Relaxed structures: P3221 SiO2(01-11) on Fm-3m Xe(110)

3 cells of SiO2(01-11) on 4 of Xe(110), with [11-2-3] along [1-1-2]; the film is strained by +3.3% and +2.5% in the plane and −0.9% along its normal. The learned potential PET-MAD placed the film on the substrate, for up to three pairs of terminations. DFT then relaxed up to 6 Å on each side of the interface, with the rest of the substrate held and the rest of the film rigid, and the same atoms of each slab alone.

The strained slab of P3221 SiO2(01-11) alone (108 O and 54 Si atoms), relaxed in r2SCAN+rVV10:
162
Lattice="4.3282 6.1209 0 -12.9845 6.1209 0 0 0 32" pbc="T T F"
O -10.941 6.471 6.748
O -3.617 8.44 6.71
O -0.419 2.838 6.801
O -8.239 6.255 7.55
O -0.978 8.151 7.596
Si -1.029 1.594 7.737
O 1.975 3.81 7.674
O 3.39 6.101 7.667
O -2.626 1.83 7.789
Si -9.893 6.163 7.81
Si -2.632 8.168 7.834
O -8.316 9.944 7.93
O -5.552 5.904 7.956
Si 0.449 3.452 8.064
Si -9.71 10.721 8.216
Si -3.98 2.493 8.346
O -3.719 4.109 8.37
Si -6.955 6.59 8.408
Si -4.133 5.611 8.603
O -2.961 6.655 8.62
O -6.575 8.161 8.603
O -5.762 10.748 8.569
Si -6.921 9.698 8.654
O -0.03 2.13 8.973
O -0.07 4.727 8.982
O -10.007 7.129 9.17
O -2.706 9.162 9.191
O -4.08 2.096 9.911
O -7.135 6.042 9.938
O -9.791 10.604 9.858
Si -0.361 4.878 10.578
O -4.54 5.678 10.613
O -7.331 9.885 10.599
Si -10.333 7.069 10.713
Si -3.126 9.065 10.708
O -1.953 5.151 10.843
O -1.658 1.397 10.912
O -4.727 9.32 10.936
Si -9.032 9.816 11.027
Si -6.197 5.552 11.121
O -11.899 7.186 11.084
Si 1.065 7.571 11.121
O 0.023 3.509 11.331
O 0.499 6.056 11.294
O -9.429 8.289 11.332
O -9.888 5.669 11.427
O -2.835 7.627 11.387
Si -0.226 1.919 11.491
O -6.558 4.041 11.54
Si -3.087 6.061 11.508
Si -5.892 10.235 11.539
O -3.596 2.444 12.362
O -6.481 6.525 12.362
O -9.367 10.605 12.362
O -0.342 1.682 13.096
O -3.228 5.763 13.096
O -6.113 9.844 13.096
Si -3.891 2.41 13.951
Si -6.776 6.49 13.951
Si -9.661 10.571 13.951
O -0.88 5.133 14.121
O -10.979 7.173 14.121
O -3.766 9.213 14.121
O -5.482 2.588 14.2
O 1.731 4.629 14.2
O -8.367 6.669 14.2
Si 0.399 1.041 14.376
Si -2.487 5.121 14.376
Si -5.372 9.202 14.376
O -6.318 5.06 14.547
O 0.896 7.1 14.547
O -9.204 9.14 14.547
O -3.039 3.612 14.632
O -5.924 7.693 14.632
O -8.809 11.773 14.632
Si -6.676 3.499 14.798
Si 0.538 5.54 14.798
Si -9.562 7.58 14.798
O 0.044 1.958 15.654
O -2.841 6.038 15.654
O -5.726 10.119 15.654
O -6.801 3.236 16.388
O 0.412 5.277 16.388
O -9.687 7.317 16.388
Si -0.25 1.923 17.243
Si -3.136 6.004 17.243
Si -6.021 10.084 17.243
O -4.454 2.606 17.413
O 2.76 4.646 17.413
O -7.339 6.687 17.413
O -1.842 2.102 17.492
O -4.727 6.183 17.492
O -7.613 10.263 17.492
Si 1.153 4.635 17.667
Si -8.945 6.675 17.667
Si -1.732 8.715 17.667
O 0.207 0.492 17.838
O -2.678 4.573 17.838
O -5.563 8.654 17.838
O 0.602 3.126 17.923
O -9.498 5.166 17.923
O -2.284 7.206 17.923
Si -3.036 3.013 18.09
Si -5.921 7.093 18.09
Si -8.807 11.174 18.09
O -6.415 3.512 18.945
O 0.799 5.552 18.945
O -9.3 7.592 18.945
O -3.161 2.75 19.679
O -6.046 6.83 19.679
O -8.932 10.911 19.679
O -0.802 2.009 20.549
Si -6.787 3.492 20.513
Si 0.426 5.532 20.513
O -3.688 6.089 20.549
Si -9.673 7.572 20.513
O -6.573 10.17 20.549
O -1.118 5.866 20.644
O -11.217 7.906 20.644
O -4.004 9.946 20.644
Si -2.357 2.165 20.926
Si -5.242 6.245 20.926
Si -8.127 10.326 20.926
O 0.815 4.12 21.143
O -9.284 6.16 21.143
O -2.071 8.201 21.143
Si 0.526 2.528 21.36
Si -9.574 4.568 21.36
O -5.914 4.71 21.436
Si -2.36 6.608 21.36
O 1.3 6.75 21.436
O -8.799 8.79 21.436
O -2.534 3.222 22.093
O -5.42 7.302 22.093
O -8.305 11.383 22.093
O 0.332 2.174 22.888
O -2.554 6.254 22.888
O -5.439 10.335 22.888
O -7.328 3.572 23.45
Si -5.946 4.317 23.374
O -0.115 5.612 23.45
Si 1.268 6.357 23.374
O -10.214 7.652 23.45
Si -8.831 8.397 23.374
Si -3.043 3.21 23.645
O -4.648 3.438 23.552
O 2.565 5.479 23.552
Si -5.929 7.291 23.645
O -7.534 7.519 23.552
Si -8.814 11.371 23.645
O -2.867 1.654 24.069
O -5.752 5.735 24.069
O -8.638 9.815 24.069
Si -1.633 5.806 24.218
Si -11.732 7.847 24.218
Si -4.518 9.887 24.218
O -2.214 4.269 24.478
O -12.313 6.309 24.478
O -5.1 8.349 24.478
O 1.296 2.721 25.381
O -8.803 4.761 25.381
O -1.589 6.802 25.381
